Relaxed surfaces of Ti3Al (P63/mmc)

Miller indices refer to the conventional cell with roughly a = 5.7 Å, c = 4.6 Å. A slab's termination, or an adsorbate's site, needn't be the most stable one. Unless it was free, the lattice is the bulk crystal's, which may come from another functional.

A (0001) slab with O added as an adsorbate (Al4OTi12), relaxed in RPBE with the first 8 atoms held:
17
Lattice="5.8099 0 0 -2.9049 5.0315 0 0 0 21.7351" pbc="T T F"
Al 0 3.354 6.046
Ti 1.513 0.873 6.201
Ti 4.297 0.873 6.201
Ti 2.905 3.285 6.201
Ti 0 1.7 8.383
Ti -1.432 4.181 8.383
Ti 1.432 4.181 8.383
Al 2.905 1.677 8.492
Ti 1.459 0.842 10.821
Ti 4.349 0.842 10.821
Ti 2.904 3.345 10.821
Al -0.001 3.354 10.793
Al 2.903 1.676 13.019
Ti -0.003 1.675 13.124
Ti -1.455 4.192 13.124
Ti 1.45 4.192 13.123
O 2.902 5.03 14.098

A (0001) slab with O added as an adsorbate (Al4OTi12), relaxed in RPBE with the first 8 atoms held:
17
Lattice="5.8099 0 0 -2.9049 5.0315 0 0 0 21.7351" pbc="T T F"
Al 0 3.354 6.046
Ti 1.513 0.873 6.201
Ti 4.297 0.873 6.201
Ti 2.905 3.285 6.201
Ti 0 1.7 8.383
Ti -1.432 4.181 8.383
Ti 1.432 4.181 8.383
Al 2.905 1.677 8.492
Ti 1.455 0.84 10.818
Ti 4.356 0.84 10.819
Al 0 3.355 10.767
Ti 2.905 3.352 10.819
Al 2.906 1.678 13.025
Ti 0.001 1.667 13.151
Ti -1.461 4.199 13.151
Ti 1.463 4.199 13.152
O 0 3.354 14.126
